Relaxed structures: Fm-3m K2PtCl6(110) on Fm-3m RbBr(110)

1 cell of K2PtCl6(110) on 2 of RbBr(110), with [1-10] along [001]; the film is strained by +0.4% and +0.4% in the plane and −0.1% along its normal. The learned potential PET-MAD placed the film on the substrate, for up to three pairs of terminations. DFT then relaxed up to 6 Å on each side of the interface, with the rest of the substrate held and the rest of the film rigid, and the same atoms of each slab alone.

The interface (16 Br, 36 Cl, 12 K, 6 Pt and 16 Rb atoms), relaxed in r2SCAN+rVV10:
86
Lattice="0 6.8565 0 -9.6966 0 0 0 0 51.84" pbc="T T F"
Rb -7.28 3.425 6.577
Rb -2.432 3.425 6.577
Br -7.259 6.854 6.562
Br -2.41 6.854 6.562
Rb -9.69 0.003 8.891
Rb -4.841 0.003 8.891
Br -4.853 3.432 8.884
Br -0.005 3.432 8.884
Br -7.272 0 11.354
Br -2.424 0 11.354
Rb -7.272 3.428 11.354
Rb -2.424 3.428 11.354
Rb -4.848 0 13.778
Rb 0 0 13.778
Br -4.848 3.428 13.778
Br 0 3.428 13.778
Br -7.272 0 16.202
Br -2.424 0 16.202
Rb -7.272 3.428 16.202
Rb -2.424 3.428 16.202
Rb -4.848 0 18.626
Rb 0 0 18.626
Br -4.848 3.428 18.626
Br 0 3.428 18.626
Br -7.274 0 21.038
Rb -2.429 3.428 20.966
Br -2.429 6.856 21.024
Rb -7.278 3.428 21.221
Rb -0.008 0 23.373
Rb -4.853 6.856 23.381
Br -4.597 3.427 23.476
Br -0.269 3.43 23.474
Cl -7.291 1.653 25.108
Cl -7.282 5.205 25.109
Pt -7.293 0.002 26.735
K -9.562 3.431 26.722
K -5.024 3.428 26.723
Cl -9.627 6.85 26.744
Cl -4.958 0.009 26.757
Cl -7.304 1.653 28.387
Cl -2.434 1.79 28.402
Cl -2.453 5.065 28.395
Cl -7.292 5.208 28.388
K -4.873 0.001 30.093
K -0.026 0.002 30.092
Cl -4.772 3.417 30.066
Pt -2.447 3.431 30.056
Cl -0.122 3.445 30.076
Cl -2.44 1.782 31.706
Cl -2.461 5.087 31.699
Cl -7.302 1.651 31.831
Cl -7.285 5.205 31.837
Cl -9.627 0.007 33.474
Pt -7.296 0.002 33.476
K -4.872 3.426 33.476
K -0.025 3.434 33.475
Cl -4.965 6.846 33.478
Cl -7.309 1.659 35.113
Cl -7.289 5.21 35.12
Cl -2.453 5.08 35.245
Cl -2.437 1.777 35.251
K -4.873 0.005 36.889
Cl -4.779 3.435 36.888
Pt -2.447 3.43 36.889
Cl -0.117 3.417 36.892
K -0.024 6.854 36.89
Cl -2.44 1.782 38.534
Cl -2.461 5.087 38.527
Cl -7.302 1.651 38.659
Cl -7.285 5.205 38.664
Pt -7.295 0.003 40.31
Cl -4.966 0.012 40.284
K -4.866 3.429 40.276
K -0.035 3.428 40.28
Cl -9.623 6.844 40.281
Cl -7.308 1.641 41.974
Cl -2.438 1.795 42.007
Cl -2.442 5.055 42.004
Cl -7.291 5.229 41.981
K -4.654 0.001 43.519
K -0.244 6.854 43.533
Cl -4.784 3.424 43.659
Pt -2.448 3.427 43.687
Cl -0.113 3.426 43.688
Cl -2.462 1.749 45.296
Cl -2.462 5.105 45.295

The strained slab of Fm-3m K2PtCl6(110) alone (36 Cl, 12 K and 6 Pt atoms), relaxed in r2SCAN+rVV10:
54
Lattice="0 6.8565 0 -9.6966 0 0 0 0 33.6" pbc="T T F"
Cl -7.315 1.676 6.699
Cl -7.309 5.183 6.7
Pt -7.308 0.002 8.303
Cl -4.976 0.007 8.324
Cl -9.639 6.854 8.334
K -5.126 3.43 8.443
K -9.489 3.433 8.45
Cl -7.308 1.64 9.978
Cl -2.449 1.796 10.021
Cl -2.467 5.064 10.014
Cl -7.301 5.223 9.981
K -4.887 0.003 11.681
K -0.03 0.005 11.685
Cl -4.784 3.421 11.694
Pt -2.459 3.434 11.677
Cl -0.133 3.446 11.698
Cl -2.449 1.785 13.325
Cl -2.47 5.09 13.318
Cl -7.311 1.654 13.45
Cl -7.295 5.208 13.456
Cl -9.636 0.01 15.093
Pt -7.305 0.005 15.094
K -4.881 3.428 15.095
K -0.034 3.437 15.094
Cl -4.974 6.848 15.096
Cl -7.318 1.661 16.732
Cl -7.298 5.213 16.739
Cl -2.446 1.78 16.869
Cl -2.462 5.082 16.863
K -4.883 0.008 18.507
K -0.033 0 18.509
Cl -4.788 3.438 18.507
Pt -2.457 3.433 18.508
Cl -0.126 3.42 18.51
Cl -2.47 5.09 20.145
Cl -2.449 1.785 20.152
Cl -7.311 1.654 20.277
Cl -7.295 5.208 20.283
Pt -7.304 0.006 21.928
Cl -4.975 0.015 21.903
K -4.875 3.432 21.894
K -0.044 3.431 21.899
Cl -9.632 6.847 21.9
Cl -7.317 1.644 23.592
Cl -2.447 1.798 23.625
Cl -2.451 5.058 23.623
Cl -7.3 5.232 23.6
K -4.664 0.004 25.138
K -0.254 0 25.152
Cl -4.793 3.427 25.278
Pt -2.458 3.43 25.306
Cl -0.122 3.428 25.306
Cl -2.471 1.752 26.914
Cl -2.472 5.108 26.914
